Relaxed crystal structures

Y4Ru4O13F (Imm2), relaxed in r2SCAN:
{"group": "Imm2", "cell": {"a": 7.186, "b": 7.188, "c": 10.196}, "sites": [["Y", "4c", 0.2444, 0, 0], ["Y", "4d", 0, 0.2486, 0.2577], ["Ru", "4c", 0.2499, 0, 0.5076], ["Ru", "4d", 0, 0.24, 0.7582], ["O", "2a", 0, 0, 0.1301], ["O", "2a", 0, 0, 0.4183], ["O", "2a", 0, 0, 0.8439], ["O", "2b", 0, 0.5, 0.0938], ["O", "2b", 0, 0.5, 0.3825], ["O", "8e", 0.2071, 0.2118, 0.6309], ["O", "8e", 0.2127, 0.285, 0.8828], ["F", "2b", 0, 0.5, 0.6621]]}

Y2Ru2O7 (Fd-3m), relaxed in r2SCAN+U:
{"group": "Fd-3m", "origin": 2, "cell": {"a": 10.161}, "sites": [["Y", "16c", 0, 0, 0], ["Ru", "16d", 0.5, 0.5, 0.5], ["O", "8a", 0.125, 0.125, 0.125], ["O", "48f", 0.413, 0.125, 0.125]]}
